Relaxed structures: GaAs0.875Sb0.125/Al0.6875Ga0.3125As on GaAs(001)

Each layer is strained to the substrate's lattice, and an alloy is one quasirandom cell.

A superlattice of the two layers (Al18As45Ga30Sb3), relaxed in r2SCAN:
96
Lattice="7.9917 0 0 0 7.9917 0 0 0 34.2943" pbc="T T T"
Ga 0.086 3.998 0.676
Ga 3.904 4 0.669
Ga 0.004 7.99 0.767
Ga 3.992 7.987 0.759
As 2 4 2.178
Sb 5.988 4.005 2.177
As 2.002 7.987 2.187
As 5.99 7.989 2.19
Ga 2.008 1.996 3.599
Ga 1.999 5.996 3.617
Ga 5.984 1.918 3.677
Ga 5.993 6.081 3.699
As 0.017 1.986 5.027
As 3.98 1.983 5.073
As 0.018 6.009 5.074
As 3.98 6.009 5.08
Ga 0.015 0.027 6.468
Ga 3.983 0.002 6.508
Ga 0.002 3.972 6.452
Ga 3.998 3.995 6.486
As 1.98 0.021 7.893
As 6.014 0.019 7.895
As 1.982 3.976 7.894
As 6.014 3.975 7.894
Ga 1.995 1.983 9.341
Ga 1.921 6.008 9.258
Ga 6.088 5.992 9.278
Ga 5.999 1.997 9.362
As 0.016 1.984 10.776
As 3.981 1.971 10.779
As 0.022 6.012 10.77
Sb 3.99 6.004 10.783
Ga 0.004 0.006 12.237
Ga 3.897 3.893 12.246
Ga 0.076 3.996 12.161
Ga 3.999 0.083 12.33
As 1.978 0.019 13.703
As 6.019 0.029 13.716
As 1.967 3.976 13.705
Sb 6.005 3.983 13.713
Ga 1.998 6.001 15.112
Ga 6.024 1.917 15.243
Ga 1.971 1.991 15.15
Ga 5.994 6.091 15.199
As 0.027 1.979 16.638
As 3.975 1.984 16.583
As 0.022 6.013 16.583
As 3.975 6.012 16.577
Ga 3.965 0.001 18.015
Al 0.003 4.009 17.999
Al 3.994 3.998 17.985
Al 0.023 7.979 18.036
As 2.002 4.001 19.417
As 5.99 4 19.409
As 5.987 7.988 19.417
As 1.998 7.988 19.468
Al 5.99 2 20.832
Al 5.987 5.991 20.838
Al 2 2.011 20.85
Al 2.003 5.981 20.858
As 3.999 1.998 22.261
As 7.986 1.999 22.257
As 4.001 5.993 22.268
As 7.985 5.992 22.258
Al 3.995 0 23.683
Ga 3.998 3.995 23.685
Al 7.99 3.997 23.675
Al -0.001 7.99 23.676
As 1.996 0.002 25.094
As 5.994 0 25.093
As 1.994 3.992 25.095
As 5.997 3.995 25.094
Al 1.997 1.995 26.514
Ga 5.992 1.999 26.513
Ga 1.998 5.993 26.513
Ga 5.991 5.992 26.51
As 3.995 2.006 27.929
As 7.99 2.003 27.93
As 3.998 5.985 27.931
As 7.987 5.988 27.93
Ga 4.005 0 29.332
Al 7.977 0 29.33
Al 3.998 3.993 29.36
Al 7.989 3.995 29.353
As 1.992 0.001 30.724
As 5.994 -0.001 30.772
As 1.996 3.995 30.774
As 5.995 3.996 30.782
Al 1.997 1.972 32.162
Al 5.992 1.995 32.199
Al 1.998 6.02 32.158
Al 5.992 5.996 32.197
As 0.018 1.973 33.595
As 3.976 1.974 33.592
As 0.019 6.019 33.591
As 3.976 6.017 33.587
